Tetragonal Li4SrTe2Br2 from first principles

This crystal was built from Li4SrSe2Br2 (P4/mmm; itself a randomly generated crystal) by replacing Se by Te.

Method
PBE: plane-wave DFT (VASP), gave the structure
G0W0@PBE: many-body GW (VASP), at the PBE geometry
SevenNet-0+D3(BJ): machine-learned potential, relaxed for itself
r2SCAN: meta-GGA DFT (GPAW), relaxed for itself

Computing times, on virtual CPUs of a shared server
Method | k-points | One run
PBE (VASP) | 6×6×3 | not given
r2SCAN (GPAW) | 6×6×3 | 2.4 min on 2 CPUs
HSE06@PBE (GPAW) | 3×3×1 | 32 s on 2 CPUs
G0W0@PBE (VASP) | 3×3×1 | not given
SevenNet-0+D3(BJ) | n/a | under 1 s on 1 CPU
One run is the wall time to compute the 9-atom cell from scratch, at fixed geometry with those k-points, plus any analysis of its bands, orbitals and charges, which differs between methods.

A machine-learned potential finds that this structure, once disturbed, distorts and gains at least 63 meV per atom. The G0W0@PBE gap is rough, as its k-mesh is coarse. Spin-orbit coupling is left out of the properties listed below, though the crystal holds Te. The formation energy's elemental references include the Br2 molecule.

Properties
Band gap (eV): PBE gives 2.30, G0W0@PBE gives 3.87, r2SCAN gives 2.84
Formation energy (eV/atom): PBE gives −1.308, SevenNet-0+D3(BJ) gives −1.360, r2SCAN gives −1.494
Volume per atom (Å³): PBE gives 30.09, SevenNet-0+D3(BJ) gives 27.54, r2SCAN gives 29.69
Bulk modulus (GPa): PBE gives 19, SevenNet-0+D3(BJ) gives 20
Harmonic-mean electron mass (m_e): PBE gives 0.306
Harmonic-mean hole mass (m_e): PBE gives 1.28

In PBE the gap is indirect; the valence edge is mainly Te p.

Stability
At 0 K, PBE finds a vibration that is very soft or unstable.

Structure
The crystal is tetragonal, P4/mmm (No. 123), with a = 4.695 Å, c = 12.288 Å. Its sites are Li 4i (0, 1/2, 0.1415); Te 2h (1/2, 1/2, 0.2377); Br 1a (0, 0, 0), 1b (0, 0, 1/2); Sr 1d (1/2, 1/2, 1/2). Sr has 4 Br at 3.32 and 2 Te at 3.22 Å; Li has 2 Br at 2.92 and 2 Te at 2.63 Å.